Crystal record: ZrV5Ga2N2 (Amm2)

ZrV5Ga2N2 was built from Zr3GaN (Cmcm; itself a constructed crystal) by replacing 83.3% of the Zr by V in an ordered pattern.

How was it computed?
We optimised the atoms and lattice with plane-wave r2SCAN, keeping the symmetry. For comparison we relaxed it with PBEsol and the machine-learned potential PET-OMat-S.

Computing times, on virtual CPUs of a shared AMD EPYC server
Method | k-points | One run
r2SCAN | 10×10×4 | 2 min on 1 CPU
PBEsol | 10×10×4 | 81 s on 1 CPU
PET-OMat-S | n/a | under 1 s on 1 CPU
PBEsol+DMFT (w2dynamics) | 12×12×4 | not given
One run is the wall time to compute the 10-atom cell from scratch, at fixed geometry with those k-points, plus any analysis of its bands, orbitals and charges, which differs between methods. DMFT's k-points and times are for primitive cells, which can have fewer atoms, and one run covers its bands and all the iterations of its loop.

The density of states is a broadened average over interpolated bands, and can be 20% or more from the value at the Fermi level itself.

Where are the atoms?
data_ZrV5Ga2N2
_symmetry_space_group_name_H-M 'Amm2'
_symmetry_Int_Tables_number 38
_cell_length_a 8.313
_cell_length_b 2.977
_cell_length_c 10.169
_cell_angle_alpha 90
_cell_angle_beta 90
_cell_angle_gamma 90
loop_
_atom_site_label
_atom_site_fract_x
_atom_site_fract_y
_atom_site_fract_z
N1 0.2638 0 0.002
Ga1 0.5 0 0.7525
Ga2 0 0 0.2356
V1 0.5 0 0.0412
Zr1 0 0 0.9597
V2 0.2893 0 0.3722
V3 0.2356 0 0.6313

What does the calculation predict?
Property | Method and value
Formation energy (eV/atom) | r2SCAN gives −0.784, PBEsol gives −0.802, PET-OMat-S gives −0.734
Volume per atom (Å³) | r2SCAN gives 12.58, PBEsol gives 12.38, PET-OMat-S gives 12.83
Bulk modulus (GPa) | PBEsol gives 181, PET-OMat-S gives 160
Density of states within 0.4 eV of E_F (states/eV per atom) | r2SCAN gives 0.74, PBEsol gives 0.79
Shear modulus (GPa) | PBEsol gives 87, PET-OMat-S gives 76

It has no band gap in r2SCAN, and the states at the Fermi level are mainly V d. Dynamical mean-field theory (PBEsol+DMFT in w2dynamics; U = 5.8 eV and J = 0.64 eV on V d; a static U of 6 eV on N p) describes the paramagnet at 600 K. Such results depend on U and J, and some true Mott insulators stay metals. The paramagnet is a Fermi liquid. It has a mass enhancement of 1.4 and no large unscreened d moment.

What is known of its stability?
At 0 K, r2SCAN finds no imaginary vibration at the zone centre. Its r2SCAN energy of mixing from Zr3GaN and V3GaN in the Cmcm structure is +58 meV/atom.